Relaxed surfaces of LiAsPd6 (P4/mmm)

Miller indices refer to the conventional cell with roughly a = 3.9 Å, c = 7.8 Å. A slab's termination, or an adsorbate's site, needn't be the most stable one. Unless it was free, the lattice is the bulk crystal's, which may come from another functional.

A (001) slab (1 As, 1 Li and 6 Pd atoms), relaxed in RPBE with the first 4 atoms held:
8
Lattice="3.9723 0 0 0 3.9723 0 0 0 20.1873" pbc="T T F"
Pd 1.986 0 5.951
Pd 0 1.986 5.951
Li 0 0 7.862
Pd 1.986 1.986 7.862
Pd 1.986 0 9.858
Pd 0 1.986 9.858
As 0 0 11.466
Pd 1.986 1.986 11.891

A (001) slab (1 As, 1 Li and 6 Pd atoms), relaxed in RPBE with the first 4 atoms held:
8
Lattice="3.9723 0 0 0 3.9723 0 0 0 20.1873" pbc="T T F"
Pd 1.986 1.986 5.816
As 0 0 6.245
Pd 1.986 0 7.853
Pd 0 1.986 7.853
Pd 1.986 1.986 9.816
Li 0 0 9.925
Pd 1.986 0 11.754
Pd 0 1.986 11.754

A (001) slab with H added as an adsorbate (2 As, 1 H, 2 Li and 12 Pd atoms), relaxed in RPBE with the first 8 atoms held:
17
Lattice="3.9723 3.9723 0 -3.9723 3.9723 0 0 0 20.1873" pbc="T T F"
Pd -1.986 1.986 5.816
Pd 1.986 1.986 5.816
As 0 0 6.245
As 0 3.972 6.245
Pd 0 1.986 7.853
Pd -1.986 3.972 7.853
Pd 1.986 3.972 7.853
Pd 0 5.958 7.853
Pd 1.986 1.986 9.785
Li 0 0 9.942
Pd -1.986 1.986 9.854
Li 0 3.972 9.942
Pd 0.029 1.986 11.777
Pd 1.986 3.943 11.777
Pd -1.986 4.002 11.777
Pd -0.029 5.958 11.777
H 1.986 1.986 12.161

A (001) slab with H added as an adsorbate (2 As, 1 H, 2 Li and 12 Pd atoms), relaxed in RPBE with the first 8 atoms held:
17
Lattice="3.9723 3.9723 0 -3.9723 3.9723 0 0 0 20.1873" pbc="T T F"
Pd -1.986 1.986 5.816
Pd 1.986 1.986 5.816
As 0 0 6.245
As 0 3.972 6.245
Pd 0 1.986 7.853
Pd -1.986 3.972 7.853
Pd 1.986 3.972 7.853
Pd 0 5.958 7.853
Li 0 0.012 9.771
Li 0 3.962 9.818
Pd -1.981 5.96 9.859
Pd 1.981 5.96 9.859
Pd 0 1.496 11.784
Pd -1.545 3.991 11.803
Pd 1.545 3.991 11.803
Pd 0 6.509 11.84
H 0 4.726 12.333

A (001) slab with H added as an adsorbate (2 As, 1 H, 2 Li and 12 Pd atoms), relaxed in RPBE with the first 8 atoms held:
17
Lattice="3.9723 3.9723 0 -3.9723 3.9723 0 0 0 20.1873" pbc="T T F"
Pd -1.986 1.986 5.816
Pd 1.986 1.986 5.816
As 0 0 6.245
As 0 3.972 6.245
Pd 0 1.986 7.853
Pd -1.986 3.972 7.853
Pd 1.986 3.972 7.853
Pd 0 5.958 7.853
Pd -1.974 1.986 9.826
Pd 1.974 1.986 9.826
Li 0 4.018 9.918
Li 0 7.899 9.918
Pd 0 5.958 11.748
Pd 0 1.986 11.765
Pd -1.986 3.972 11.792
Pd 1.986 3.972 11.792
H 0 1.986 13.314

A (001) slab with CO added as an adsorbate (2 As, 1 C, 2 Li, 1 O and 12 Pd atoms), relaxed in RPBE with the first 8 atoms held:
18
Lattice="3.9723 3.9723 0 -3.9723 3.9723 0 0 0 20.1873" pbc="T T F"
Pd -1.986 1.986 5.816
Pd 1.986 1.986 5.816
As 0 0 6.245
As 0 3.972 6.245
Pd 0 1.986 7.853
Pd -1.986 3.972 7.853
Pd 1.986 3.972 7.853
Pd 0 5.958 7.853
Pd 2.021 2.021 9.849
Pd 1.98 5.952 9.808
Li 0.023 0.023 9.909
Li 0.005 3.978 9.933
Pd -0.011 1.974 11.731
Pd -1.999 3.961 11.731
Pd 1.972 3.976 11.86
Pd 0.004 5.944 11.86
C 1.322 5.294 13.24
O 1.45 5.423 14.401

A (001) slab with CO added as an adsorbate (2 As, 1 C, 2 Li, 1 O and 12 Pd atoms), relaxed in RPBE with the first 8 atoms held:
18
Lattice="3.9723 3.9723 0 -3.9723 3.9723 0 0 0 20.1873" pbc="T T F"
Pd -1.986 1.986 5.816
Pd 1.986 1.986 5.816
As 0 0 6.245
As 0 3.972 6.245
Pd 0 1.986 7.853
Pd -1.986 3.972 7.853
Pd 1.986 3.972 7.853
Pd 0 5.958 7.853
Li 0 3.991 9.805
Li 0 7.931 9.755
Pd -1.995 5.937 9.874
Pd 1.995 5.937 9.874
Pd 0 6.483 11.776
Pd 0 1.426 11.91
Pd -1.479 3.926 11.863
Pd 1.479 3.926 11.863
C 0 3.186 13.082
O 0 3.169 14.274

A (001) slab with CO added as an adsorbate (2 As, 1 C, 2 Li, 1 O and 12 Pd atoms), relaxed in RPBE with the first 8 atoms held:
18
Lattice="3.9723 3.9723 0 -3.9723 3.9723 0 0 0 20.1873" pbc="T T F"
Pd -1.986 1.986 5.816
Pd 1.986 1.986 5.816
As 0 0 6.245
As 0 3.972 6.245
Pd 0 1.986 7.853
Pd -1.986 3.972 7.853
Pd 1.986 3.972 7.853
Pd 0 5.958 7.853
Pd -1.894 1.986 9.832
Pd 1.894 1.986 9.832
Li 0 4.021 9.908
Li 0 7.896 9.908
Pd -1.986 3.972 11.733
Pd 1.986 3.972 11.733
Pd 0 5.958 11.702
Pd 0 1.986 11.962
C 0 1.986 13.847
O 0 1.986 15.002

A (001) slab (2 As, 2 Li and 12 Pd atoms), relaxed in RPBE with the first 8 atoms held:
16
Lattice="3.9723 3.9723 0 -3.9723 3.9723 0 0 0 20.1873" pbc="T T F"
Pd -1.986 1.986 5.816
Pd 1.986 1.986 5.816
As 0 0 6.245
As 0 3.972 6.245
Pd 0 1.986 7.853
Pd -1.986 3.972 7.853
Pd 1.986 3.972 7.853
Pd 0 5.958 7.853
Pd -1.985 1.986 9.842
Pd 1.985 1.986 9.842
Li 0 3.975 9.812
Li 0 7.942 9.812
Pd 0 1.543 11.773
Pd -1.545 3.971 11.773
Pd 1.545 3.971 11.773
Pd 0 6.398 11.773

A (001) slab with CO added as an adsorbate (2 As, 1 C, 2 Li, 1 O and 12 Pd atoms), relaxed in RPBE with the first 8 atoms held:
18
Lattice="3.9723 3.9723 0 -3.9723 3.9723 0 0 0 20.1873" pbc="T T F"
Pd -1.986 1.986 5.816
Pd 1.986 1.986 5.816
As 0 0 6.245
As 0 3.972 6.245
Pd 0 1.986 7.853
Pd -1.986 3.972 7.853
Pd 1.986 3.972 7.853
Pd 0 5.958 7.853
Pd 1.982 5.961 9.79
Pd 1.984 1.986 9.866
Li -0.002 3.973 9.938
Li 3.969 3.973 9.938
Pd -0.048 1.985 11.808
Pd -1.987 3.929 11.811
Pd 1.979 4.019 11.808
Pd 0.041 5.963 11.811
C 1.984 5.959 12.907
O 1.986 5.956 14.102

A (001) slab with CO added as an adsorbate (2 As, 1 C, 2 Li, 1 O and 12 Pd atoms), relaxed in RPBE with the first 8 atoms held:
18
Lattice="3.9723 3.9723 0 -3.9723 3.9723 0 0 0 20.1873" pbc="T T F"
Pd -1.986 1.986 5.816
Pd 1.986 1.986 5.816
As 0 0 6.245
As 0 3.972 6.245
Pd 0 1.986 7.853
Pd -1.986 3.972 7.853
Pd 1.986 3.972 7.853
Pd 0 5.958 7.853
Li 0.001 0 9.755
Li -0.003 3.972 9.823
Pd -1.988 1.987 9.87
Pd 1.984 1.985 9.87
Pd -0.003 1.424 11.809
Pd -0.003 6.521 11.809
Pd -1.488 3.972 11.902
Pd 1.48 3.972 11.898
C -0.002 3.972 13.224
O -0.002 3.972 14.406

A (001) slab (2 As, 2 Li and 12 Pd atoms), relaxed in RPBE with the first 8 atoms held:
16
Lattice="3.9723 3.9723 0 -3.9723 3.9723 0 0 0 20.1873" pbc="T T F"
Pd -1.986 1.986 5.816
Pd 1.986 1.986 5.816
As 0 0 6.245
As 0 3.972 6.245
Pd 0 1.986 7.853
Pd -1.986 3.972 7.853
Pd 1.986 3.972 7.853
Pd 0 5.958 7.853
Pd -1.986 1.986 9.813
Pd 1.986 1.986 9.815
Li 0 0 9.929
Li 0 3.972 9.929
Pd 0 1.984 11.758
Pd -1.984 3.972 11.758
Pd 1.984 3.973 11.758
Pd 0.001 5.961 11.758
